Relaxed structures from a DFT study of these cases:
- O in place of one Pt atom 1.0 Å below the Si-terminated PtSi(011) surface; axes b < a < c
- O in place of one Pt atom 4.0 Å below the Si-terminated PtSi(011) surface; axes b < a < c

They can include metastable forms, forms that only their symmetry keeps from distorting, and reference structures, such as a clean host or a free molecule. Many lattices were held, and may come from another functional. Learned potentials proposed many of the starting structures, and made any amorphous part.

A slab (1 O, 31 Pt and 32 Si atoms), relaxed in rev-vdW-DF2 with the first 20 atoms held:
64
Lattice="8.9815 0 0 -1.863 8.7861 0 0 0 24.9" pbc="T T F"
Si 0.197 2.176 5.5
Si 5.962 3.749 5.5
Si 3.756 6.569 5.5
Si 0.54 8.143 5.5
Pt 2.426 1.629 6.359
Pt 6.959 1.682 6.359
Pt 5.985 6.022 6.359
Pt 1.537 6.075 6.359
Pt -0.69 4.241 6.709
Pt 3.758 4.189 6.709
Pt -1.664 8.582 6.709
Pt 2.869 8.634 6.709
Si 4.755 2.121 7.567
Si 1.539 3.695 7.567
Si -0.667 6.514 7.567
Si 5.098 8.088 7.567
Si 1.659 0.991 8.597
Si 7.425 2.565 8.597
Si 5.218 5.384 8.597
Si 2.002 6.958 8.597
Pt 3.865 0.472 9.493
Pt 8.391 0.52 9.519
Pt 7.424 4.876 9.489
Pt 2.985 4.924 9.558
Pt 5.22 3.04 9.828
Pt 0.723 3.079 9.763
Pt -0.214 7.425 9.805
Pt 4.288 7.485 9.792
Si 2.977 2.556 10.597
Si 6.531 6.956 10.627
Si 6.159 0.947 10.728
Si 0.746 5.343 10.667
Si -0.166 1.436 11.726
Si 6.589 4.237 11.714
Si 1.226 8.652 11.729
Si 3.411 5.847 11.774
Pt -0.164 3.742 12.507
Pt 4.405 3.744 12.634
Pt -1.006 8.153 12.571
Pt 3.413 8.146 12.65
Pt 2.142 1.938 12.76
Pt 5.703 6.331 12.787
Pt 1.2 6.312 12.874
Pt 6.677 1.859 13.013
Si 2.085 4.182 13.698
Si -1.041 5.814 13.694
Si 4.39 1.464 13.765
Si 5.788 8.583 13.863
Si 0.991 0.455 14.837
Si 7.833 3.105 14.912
Si 4.697 4.648 14.93
Si 2.394 7.624 15.017
Pt 1.115 2.769 15.512
Pt 4.673 7.101 15.459
Pt 3.211 0.896 15.701
Pt 0.116 7.047 15.685
Pt 5.637 2.492 15.781
Pt 2.446 5.246 15.791
Pt 6.926 5.242 15.783
Si 6.822 7.692 16.381
Si 6.587 0.459 16.599
Si 3.383 3.114 16.741
Si 0.178 4.721 16.715
O 8.084 0.158 17.372

A slab (1 O, 31 Pt and 32 Si atoms), relaxed in rev-vdW-DF2 with the first 20 atoms held:
64
Lattice="8.9815 0 0 -1.863 8.7861 0 0 0 24.9" pbc="T T F"
Si 0.197 2.176 5.5
Si 5.962 3.749 5.5
Si 3.756 6.569 5.5
Si 0.54 8.143 5.5
Pt 2.426 1.629 6.359
Pt 6.959 1.682 6.359
Pt 5.985 6.022 6.359
Pt 1.537 6.075 6.359
Pt -0.69 4.241 6.709
Pt 3.758 4.189 6.709
Pt -1.664 8.582 6.709
Pt 2.869 8.634 6.709
Si 4.755 2.121 7.567
Si 1.539 3.695 7.567
Si -0.667 6.514 7.567
Si 5.098 8.088 7.567
Si 1.659 0.991 8.597
Si 7.425 2.565 8.597
Si 5.218 5.384 8.597
Si 2.002 6.958 8.597
Pt 8.344 0.534 9.437
Pt 3.894 0.416 9.527
Pt 7.414 4.837 9.472
Pt 2.945 4.937 9.484
Pt 0.733 3.073 9.787
Pt 5.163 3.064 9.778
Pt -0.288 7.428 9.792
Pt 4.4 7.378 9.985
Si 6.143 0.929 10.631
Si 2.956 2.535 10.617
Si 0.732 5.357 10.615
Si 6.594 6.958 10.883
Si -0.193 1.491 11.657
Si 6.512 4.117 11.674
Si 1.228 8.639 11.735
Si 3.42 5.837 11.757
O 6.547 5.779 12.247
Pt -0.188 3.707 12.569
Pt 4.282 3.767 12.587
Pt -1.071 8.29 12.584
Pt 3.446 8.067 12.699
Pt 2.155 1.917 12.816
Pt 6.583 1.885 12.817
Pt 1.125 6.314 12.786
Si -1.165 6.025 13.527
Si 5.693 8.47 13.625
Si 4.379 1.45 13.733
Si 2.021 4.193 13.693
Si 7.936 3.203 14.847
Si 4.7 4.76 14.783
Si 1.171 0.403 14.91
Si 2.484 7.591 14.952
Pt 4.792 7.093 15.44
Pt 1.214 2.726 15.613
Pt 5.66 2.658 15.587
Pt 6.957 5.316 15.59
Pt 0.232 7.049 15.612
Pt 7.871 0.889 15.708
Pt 3.409 0.922 15.827
Pt 2.454 5.269 15.765
Si 5.678 0.387 16.714
Si 3.472 3.238 16.727
Si 0.189 4.772 16.691
Si 6.957 7.579 16.673
